Monoclinic Ra2LaBiO6 from first principles

The starting structure is a guess, made by putting other elements into another crystal's structure, with its cell estimated from like compounds, by learned potentials and a fit to DFT's volumes.

How was it computed?
The geometry is from PBEsol (our DFT code, 540 eV cutoff) under symmetry constraints. Single-point runs followed with the hybrid HSE06 (our DFT code) and the hybrid r2SCANh+SOC (our DFT code). Values from the machine-learned potential PET-MAD-S 1.6 follow a separate relaxation.

Computing times, on virtual CPUs of a shared AMD EPYC server
Method | k-points | One run
PBEsol (our DFT code) | 5×5×5 | 61 s on 1 CPU
r2SCAN (our DFT code) | 5×5×5 | 47 s on 1 CPU
v2-sregTM (VASP) | 5×5×5 | not given
HSE06 (our DFT code) | 3×3×3 | 82 s on 1 CPU
r2SCANh+SOC (our DFT code) | 3×3×3 | 4.3 min on 4 CPUs
HSE06+BSE (VASP) | 5×5×5 | not given
PET-MAD-S 1.6 | n/a | 1 s on 1 CPU
One run is the wall time to compute the 10-atom cell from scratch, at fixed geometry with those k-points, plus any analysis of its bands, orbitals and charges, which differs between methods. The time of a method with +BSE in its name includes its semilocal bands and screening, but not the run whose gap it borrows.

r2SCANh is a global hybrid on r2SCAN.

Where are the atoms?
{"space_group": "C2/m (No. 12)", "abc_angstrom": [10.793, 6.233, 6.288], "angles": [90, 125.27, 90], "sites": [["O", "4i", 0.2634, 0, 0.2058], ["O", "8j", 0.0313, 0.2608, 0.2957], ["La", "2a", 0, 0, 0], ["Bi", "2d", 0, 0.5, 0.5], ["Ra", "4i", 0.2486, 0, 0.7442]]}

La has 6 O at 2.34 to 2.35 Å; Bi has 6 O at 2.12 Å.

What does the calculation predict?
Band gap (eV): PBEsol gives 2.13, HSE06 gives 3.49, r2SCANh+SOC gives 3.35
Formation energy (eV/atom): PBEsol gives −2.393
Volume per atom (Å³): PBEsol gives 17.27, PET-MAD-S 1.6 gives 17.66
Mean static permittivity: PBEsol gives 26.4
Bulk modulus (GPa): PBEsol gives 114, PET-MAD-S 1.6 gives 111
Harmonic-mean electron mass (m_e): PBEsol gives 0.439
Long-wavelength refractive index: PBEsol gives 2.24

In PBEsol the valence edge is mainly O p; the conduction edge is mainly O p and Bi s.

What is known of its stability?
At 0 K, PBEsol finds no imaginary vibration at the zone centre.